Relaxed structures: Fm-3m KH(110) on I-42d AgGaSe2(101)

5 cells of KH(110) on 3 of AgGaSe2(101), with [1-12] along [11-1]; the film is strained by +4.7% and −4.4% in the plane and −0.9% along its normal. The learned potential PET-MAD placed the film on the substrate, for up to three pairs of terminations. DFT then relaxed up to 6 Å on each side of the interface, with the rest of the substrate held and the rest of the film rigid, and the same atoms of each slab alone.

The interface (30 Ag, 30 Ga, 50 H, 50 K and 60 Se atoms), relaxed in r2SCAN+rVV10:
220
Lattice="-2.9908 6.2408 0 -14.9538 -6.2408 0 0 0 57.6" pbc="T T F"
Se -16.352 -2.275 6.762
Se -10.371 -2.275 6.762
Se -7.38 3.966 6.762
Se -13.336 -4.644 7.582
Se -10.345 1.597 7.582
Se -4.364 1.597 7.582
Ga -15.307 -0.515 7.851
Ga -9.325 -0.515 7.851
Ga -3.344 -0.515 7.851
Ga -11.962 -2.857 8.436
Ga -8.971 3.384 8.436
Ga -2.99 3.384 8.436
Se -13.319 -0.884 9.066
Se -7.338 -0.884 9.066
Se -4.347 5.357 9.066
Ag -14.793 -5.023 9.737
Ag -11.802 1.218 9.737
Ag -5.821 1.218 9.737
Se -10.681 -3.306 10.456
Se -7.69 2.935 10.456
Se -1.709 2.935 10.456
Ag -14.954 -1.395 11.076
Ag -8.972 -1.395 11.076
Ag -5.982 4.845 11.076
Se -16.449 0.619 11.931
Se -10.468 0.619 11.931
Se -4.486 0.619 11.931
Ga -11.963 -3.792 12.426
Ga -8.972 2.449 12.426
Ga -2.991 2.449 12.426
Se -13.274 -1.873 13.082
Se -7.293 -1.873 13.082
Se -4.302 4.367 13.082
Ga -14.954 -6.196 13.739
Ga -11.963 0.045 13.739
Ga -5.981 0.045 13.739
Se -10.468 -4.365 14.233
Se -7.477 1.875 14.233
Se -1.495 1.875 14.233
Ag -14.954 -2.359 15.051
Ag -8.972 -2.359 15.051
Ag -5.981 3.882 15.051
Se -16.633 -0.44 15.707
Se -10.652 -0.44 15.707
Se -4.67 -0.44 15.707
Ag -11.963 -4.762 16.364
Ag -8.972 1.478 16.364
Ag -2.991 1.478 16.364
Se -13.458 -2.756 17.181
Se -7.477 -2.756 17.181
Se -4.486 3.485 17.181
Ga -11.963 -0.925 17.676
Ga -5.981 -0.925 17.676
Ga -2.991 5.315 17.676
Se -13.274 0.993 18.332
Se -7.293 0.993 18.332
Se -1.311 0.993 18.332
Ga -14.954 -3.329 18.989
Ga -8.972 -3.329 18.989
Ga -5.981 2.912 18.989
Se -16.449 -1.499 19.483
Se -10.468 -1.499 19.483
Se -4.486 -1.499 19.483
Ag -14.954 0.508 20.301
Ag -8.972 0.508 20.301
Ag -2.991 0.508 20.301
Se -13.642 -3.815 20.957
Se -10.652 2.426 20.957
Se -4.67 2.426 20.957
Ag -11.963 -1.896 21.614
Ag -5.981 -1.896 21.614
Ag -2.991 4.345 21.614
Se -13.458 0.111 22.431
Se -7.477 0.111 22.431
Se -1.495 0.111 22.431
Ga -14.954 -4.3 22.926
Ga -11.963 1.941 22.926
Ga -5.981 1.941 22.926
Se -16.265 -2.381 23.582
Se -10.284 -2.381 23.582
Se -7.293 3.86 23.582
Ga -14.954 -0.463 24.238
Ga -8.972 -0.463 24.238
Ga -2.991 -0.463 24.238
Se -13.458 -4.873 24.733
Se -10.468 1.368 24.733
Se -4.486 1.368 24.733
Ag -11.963 -2.867 25.551
Ag -8.972 3.374 25.551
Ag -2.991 3.374 25.551
Se -13.642 -0.948 26.207
Se -7.661 -0.948 26.207
Se -4.67 5.293 26.207
Ag -12.066 1.041 26.812
Ag -5.961 0.914 26.887
Ag -14.849 -5.339 26.954
Se -7.492 2.952 27.618
Se -1.458 2.962 27.628
Se -10.484 -3.18 27.67
Ga -5.993 4.728 28.126
Ga -14.87 -1.52 28.233
Ga -8.992 -1.379 28.186
Se -10.278 0.594 28.687
Se -4.202 0.465 28.767
Se -16.059 0.481 28.884
Ga -8.987 2.491 29.449
Ga -2.899 2.402 29.478
Ga -11.758 -3.777 29.615
Ag -0.53 0.274 29.763
Ag -6.472 0.301 29.876
Se -4.555 4.118 29.96
Se -13.547 -2.213 30.125
Se -7.606 -2.028 30.066
Ag -12.072 -0.041 30.523
Se -7.755 1.951 31.43
Se -1.931 1.684 31.483
Se -10.592 -4.292 31.589
H -10.805 -0.452 31.834
Ag -6.545 4.094 31.991
K -13.567 -5.331 32.296
Ag -9.672 -1.647 32.371
Ag -15.464 -2.76 32.705
K -10.573 1.969 32.823
H -15.4 -1.073 33.035
H -3.2 -1.048 33.237
K -5.782 -0.017 33.169
K -3.598 4.012 33.245
K -12.731 -1.249 33.454
H -8.67 -2.146 33.659
H -14.841 -3.823 34.013
K -2.082 0.943 34.987
H -4.68 2.075 34.965
K -10.532 -3.863 35.23
H -11.254 0.893 35.233
K -6.995 3.499 35.33
H -2.907 5.609 35.273
H -6.295 -1.395 35.411
K -8.831 -0.34 35.475
H -12.749 -2.563 35.665
K -15.366 -1.629 35.678
K -13.907 -4.641 36.964
H -3.096 -0.926 37.173
H -14.459 0.421 37.175
K -5.425 0.388 37.231
H -7.879 1.624 37.151
K -10.282 2.888 37.177
H -9.638 -2.122 37.303
H -1.405 2.738 37.261
K -3.741 4.057 37.286
K -12.038 -0.822 37.383
K -10.582 -3.998 39.225
H -12.975 -2.75 39.225
K -15.368 -1.502 39.225
H -6.395 -1.502 39.225
H -17.76 -0.254 39.225
K -8.788 -0.254 39.225
H -11.181 0.994 39.225
K -2.208 0.994 39.225
H -4.601 2.242 39.225
K -6.994 3.491 39.225
K -13.872 -4.622 41.196
H -16.265 -3.374 41.196
H -9.685 -2.126 41.196
K -12.078 -0.878 41.196
H -3.106 -0.878 41.196
H -14.47 0.37 41.196
K -5.498 0.37 41.196
H -7.891 1.618 41.196
K -10.283 2.867 41.196
K -3.704 4.115 41.196
K -10.582 -3.998 43.167
H -12.975 -2.75 43.167
K -15.368 -1.502 43.167
H -6.395 -1.502 43.167
H -17.76 -0.254 43.167
K -8.788 -0.254 43.167
H -11.181 0.994 43.167
K -2.208 0.994 43.167
H -4.601 2.242 43.167
K -6.994 3.491 43.167
K -13.872 -4.622 45.138
H -16.265 -3.374 45.138
H -9.685 -2.126 45.138
K -12.078 -0.878 45.138
H -3.106 -0.878 45.138
H -14.47 0.37 45.138
K -5.498 0.37 45.138
H -7.891 1.618 45.138
K -10.283 2.867 45.138
K -3.704 4.115 45.138
H -12.984 -2.747 47.045
H -6.404 -1.499 47.045
H -17.769 -0.251 47.045
H -11.189 0.997 47.045
H -4.609 2.245 47.045
K -10.596 -3.999 47.108
K -15.381 -1.502 47.108
K -8.802 -0.254 47.108
K -2.222 0.994 47.108
K -7.007 3.49 47.108
K -13.864 -4.612 49.062
K -12.07 -0.868 49.062
K -5.49 0.381 49.062
K -10.275 2.877 49.062
K -3.696 4.125 49.062
H -16.269 -3.377 49.17
H -9.69 -2.129 49.17
H -3.11 -0.881 49.17
H -14.475 0.367 49.17
H -7.895 1.615 49.17
H -12.973 -2.739 50.85
H -6.394 -1.491 50.85
H -17.758 -0.243 50.85
H -11.179 1.005 50.85
H -4.599 2.254 50.85
K -10.583 -3.997 51.012
K -15.368 -1.5 51.012
K -8.788 -0.252 51.012
K -2.209 0.996 51.012
K -6.994 3.493 51.012

The strained slab of Fm-3m KH(110) alone (50 H and 50 K atoms), relaxed in r2SCAN+rVV10:
100
Lattice="-2.9908 6.2408 0 -14.9538 -6.2408 0 0 0 30.72" pbc="T T F"
K -13.962 -4.603 6.557
K -12.167 -0.859 6.557
K -5.588 0.389 6.557
K -10.373 2.886 6.557
K -3.793 4.134 6.557
H -9.777 -2.104 6.701
H -3.197 -0.856 6.701
H -14.562 0.392 6.701
H -7.983 1.64 6.701
H -1.403 2.888 6.701
H -13.067 -2.736 8.388
H -6.487 -1.488 8.388
H -11.273 1.008 8.388
H -4.693 2.256 8.388
H -2.898 6.001 8.388
K -10.668 -3.978 8.478
K -15.454 -1.481 8.478
K -8.874 -0.233 8.478
K -2.294 1.015 8.478
K -7.08 3.511 8.478
K -13.955 -4.606 10.429
K -12.161 -0.862 10.429
K -5.581 0.387 10.429
K -10.366 2.883 10.429
K -3.787 4.131 10.429
H -9.773 -2.114 10.484
H -3.194 -0.866 10.484
H -14.559 0.382 10.484
H -7.979 1.63 10.484
H -1.399 2.878 10.484
K -10.664 -3.987 12.377
H -13.057 -2.738 12.377
K -15.45 -1.49 12.377
H -6.477 -1.49 12.377
K -8.87 -0.242 12.377
H -11.262 1.006 12.377
K -2.29 1.006 12.377
H -4.683 2.254 12.377
K -7.075 3.502 12.377
H -2.888 5.999 12.377
K -13.954 -4.611 14.348
H -9.767 -2.114 14.348
K -12.16 -0.866 14.348
H -3.187 -0.866 14.348
H -14.552 0.382 14.348
K -5.58 0.382 14.348
H -7.973 1.63 14.348
K -10.365 2.878 14.348
H -1.393 2.878 14.348
K -3.786 4.126 14.348
K -10.664 -3.987 16.319
H -13.057 -2.738 16.319
K -15.45 -1.49 16.319
H -6.477 -1.49 16.319
K -8.87 -0.242 16.319
H -11.262 1.006 16.319
K -2.29 1.006 16.319
H -4.683 2.254 16.319
K -7.075 3.502 16.319
H -2.888 5.999 16.319
K -13.954 -4.611 18.289
H -9.767 -2.114 18.289
K -12.16 -0.866 18.289
H -3.187 -0.866 18.289
H -14.552 0.382 18.289
K -5.58 0.382 18.289
H -7.973 1.63 18.289
K -10.365 2.878 18.289
H -1.393 2.878 18.289
K -3.786 4.126 18.289
H -13.065 -2.735 20.197
H -6.486 -1.487 20.197
H -11.271 1.009 20.197
H -4.691 2.257 20.197
H -2.897 6.002 20.197
K -10.678 -3.987 20.26
K -15.463 -1.491 20.26
K -8.883 -0.243 20.26
K -2.304 1.006 20.26
K -7.089 3.502 20.26
K -13.946 -4.6 22.214
K -12.152 -0.856 22.214
K -5.572 0.392 22.214
K -10.357 2.889 22.214
K -3.778 4.137 22.214
H -9.771 -2.117 22.322
H -3.192 -0.869 22.322
H -14.556 0.379 22.322
H -7.977 1.627 22.322
H -1.397 2.875 22.322
H -13.055 -2.727 24.002
H -6.475 -1.479 24.002
H -11.261 1.017 24.002
H -4.681 2.265 24.002
H -2.886 6.01 24.002
K -10.665 -3.985 24.163
K -15.45 -1.489 24.163
K -8.87 -0.24 24.163
K -2.291 1.008 24.163
K -7.076 3.504 24.163

The interface (30 Ag, 30 Ga, 50 H, 50 K and 60 Se atoms), relaxed in r2SCAN+rVV10:
220
Lattice="-2.9908 6.2408 0 -14.9538 -6.2408 0 0 0 60.48" pbc="T T F"
Se -14.061 0.16 7.541
Se -8.079 0.16 7.541
Se -2.098 0.16 7.541
Ag -12.154 -1.287 8.087
Ag -6.172 -1.287 8.087
Ag -3.182 4.954 8.087
Ag -15.261 -4.776 8.875
Ag -12.27 1.465 8.875
Ag -6.289 1.465 8.875
Se -16.313 -2.357 9.367
Se -10.332 -2.358 9.367
Se -7.341 3.883 9.367
Ga -14.873 -0.385 9.703
Ga -8.891 -0.385 9.703
Ga -2.91 -0.385 9.703
Se -13.243 -4.753 10.476
Se -10.252 1.488 10.476
Se -4.271 1.488 10.476
Ga -11.958 -2.797 11.117
Ga -8.967 3.444 11.117
Ga -2.985 3.444 11.117
Se -13.462 -0.981 11.601
Se -7.48 -0.981 11.601
Se -4.489 5.259 11.601
Ag -14.954 -5.225 12.422
Ag -11.963 1.016 12.422
Ag -5.981 1.016 12.422
Se -10.652 -3.307 13.079
Se -7.661 2.934 13.079
Se -1.679 2.934 13.079
Ag -14.954 -1.388 13.735
Ag -8.972 -1.388 13.735
Ag -5.981 4.853 13.735
Se -16.449 0.619 14.553
Se -10.468 0.619 14.553
Se -4.486 0.619 14.553
Ga -11.963 -3.792 15.047
Ga -8.972 2.449 15.047
Ga -2.991 2.449 15.047
Se -13.274 -1.873 15.704
Se -7.293 -1.873 15.704
Se -4.302 4.367 15.704
Ga -14.954 -6.196 16.36
Ga -11.963 0.045 16.36
Ga -5.981 0.045 16.36
Se -10.468 -4.365 16.855
Se -7.477 1.875 16.855
Se -1.495 1.875 16.855
Ag -14.954 -2.359 17.672
Ag -8.972 -2.359 17.672
Ag -5.981 3.882 17.672
Se -16.633 -0.44 18.329
Se -10.652 -0.44 18.329
Se -4.67 -0.44 18.329
Ag -11.963 -4.762 18.985
Ag -8.972 1.478 18.985
Ag -2.991 1.478 18.985
Se -13.458 -2.756 19.803
Se -7.477 -2.756 19.803
Se -4.486 3.485 19.803
Ga -11.963 -0.925 20.297
Ga -5.981 -0.925 20.297
Ga -2.991 5.315 20.297
Se -13.274 0.993 20.954
Se -7.293 0.993 20.954
Se -1.311 0.993 20.954
Ga -14.954 -3.329 21.61
Ga -8.972 -3.329 21.61
Ga -5.981 2.912 21.61
Se -16.449 -1.499 22.105
Se -10.468 -1.499 22.105
Se -4.486 -1.499 22.105
Ag -14.954 0.508 22.922
Ag -8.972 0.508 22.922
Ag -2.991 0.508 22.922
Se -13.642 -3.815 23.579
Se -10.652 2.426 23.579
Se -4.67 2.426 23.579
Ag -11.963 -1.896 24.235
Ag -5.981 -1.896 24.235
Ag -2.991 4.345 24.235
Se -13.458 0.111 25.053
Se -7.477 0.111 25.053
Se -1.495 0.111 25.053
Ga -14.954 -4.3 25.547
Ga -11.963 1.941 25.547
Ga -5.981 1.941 25.547
Se -16.265 -2.381 26.204
Se -10.284 -2.381 26.204
Se -7.293 3.86 26.204
Ga -14.954 -0.463 26.86
Ga -8.972 -0.463 26.86
Ga -2.991 -0.463 26.86
Se -13.458 -4.873 27.355
Se -10.468 1.368 27.355
Se -4.486 1.368 27.355
Ag -11.993 -2.832 28.199
Ag -8.966 3.381 28.215
Ag -2.906 3.332 28.294
Se -7.706 -0.969 28.82
Se -4.658 5.277 28.819
Se -13.677 -0.926 28.854
Ag -5.774 0.662 29.542
Ag -14.667 -5.556 29.582
Ag -11.844 0.869 29.569
Se -10.441 -3.362 30.246
Se -7.305 2.789 30.17
Se -16.192 -3.41 30.272
Ga -9.027 -1.501 30.783
Ga -5.974 4.752 30.769
Ga -14.894 -1.373 30.926
Ga -3.24 2.401 31.375
Ga -9.223 2.452 31.48
Se -4.3 0.312 31.661
Se -16.278 0.396 31.746
Se -10.308 0.376 31.658
Ga -11.872 -3.881 32.142
Se -7.309 -1.943 32.381
Se -4.457 4.05 32.477
Se -13.263 -1.947 32.553
H -11.068 -4.128 33.478
K -11.812 0.162 34.814
K -5.527 1.599 34.972
K -14.394 -3.356 35.196
H -8.019 2.718 35.224
K -3.771 5.395 35.316
H -3.123 0.435 35.439
K -7.388 -2.21 35.509
H -16.478 -2.064 35.647
H -9.725 -1.042 35.588
H -13.087 -1.6 36.988
H -11.406 2.034 37.038
H -14.753 -5.209 37.144
K -4.075 -1.549 37.064
H -6.455 -0.306 37.193
K -8.837 0.948 37.151
H -4.714 3.465 37.156
K -10.661 -2.723 37.307
K -2.372 2.196 37.272
K -15.471 -0.398 37.36
H -11.557 -4.677 39.123
K -12.125 0.324 39.125
K -5.589 1.565 39.122
K -13.973 -3.445 39.203
K -7.346 -2.141 39.235
H -9.766 -0.96 39.239
H -3.179 0.32 39.232
H -8.007 2.807 39.168
K -3.818 5.289 39.182
H -16.334 -2.16 39.267
H -14.849 -5.3 41.162
K -10.662 -2.804 41.162
H -13.055 -1.556 41.162
K -4.083 -1.556 41.162
K -15.448 -0.308 41.162
H -6.475 -0.308 41.162
K -8.868 0.94 41.162
H -11.261 2.189 41.162
K -2.288 2.189 41.162
H -4.681 3.437 41.162
H -11.56 -4.676 43.133
K -13.952 -3.428 43.133
H -16.345 -2.18 43.133
K -7.372 -2.18 43.133
H -9.765 -0.932 43.133
K -12.158 0.316 43.133
H -3.186 0.316 43.133
K -5.578 1.564 43.133
H -7.971 2.813 43.133
K -3.784 5.309 43.133
H -14.849 -5.3 45.104
K -10.662 -2.804 45.104
H -13.055 -1.556 45.104
K -4.083 -1.556 45.104
K -15.448 -0.308 45.104
H -6.475 -0.308 45.104
K -8.868 0.94 45.104
H -11.261 2.189 45.104
K -2.288 2.189 45.104
H -4.681 3.437 45.104
H -11.56 -4.676 47.075
K -13.952 -3.428 47.075
H -16.345 -2.18 47.075
K -7.372 -2.18 47.075
H -9.765 -0.932 47.075
K -12.158 0.316 47.075
H -3.186 0.316 47.075
K -5.578 1.564 47.075
H -7.971 2.813 47.075
K -3.784 5.309 47.075
H -14.858 -5.297 48.983
K -10.676 -2.805 49.045
H -13.063 -1.553 48.983
K -4.096 -1.556 49.045
K -15.461 -0.308 49.045
H -6.484 -0.305 48.983
K -8.882 0.94 49.045
H -11.269 2.192 48.983
K -2.302 2.188 49.045
H -4.689 3.44 48.983
K -13.944 -3.418 50.999
K -7.365 -2.17 50.999
K -12.15 0.327 50.999
K -5.57 1.575 50.999
K -3.776 5.319 50.999
H -11.564 -4.679 51.107
H -16.349 -2.183 51.107
H -9.769 -0.935 51.107
H -3.19 0.313 51.107
H -7.975 2.809 51.107
H -14.848 -5.289 52.787
H -13.053 -1.545 52.787
H -6.473 -0.297 52.787
H -11.259 2.2 52.787
H -4.679 3.448 52.787
K -10.663 -2.802 52.949
K -4.083 -1.554 52.949
K -15.448 -0.306 52.949
K -8.868 0.942 52.949
K -2.289 2.19 52.949
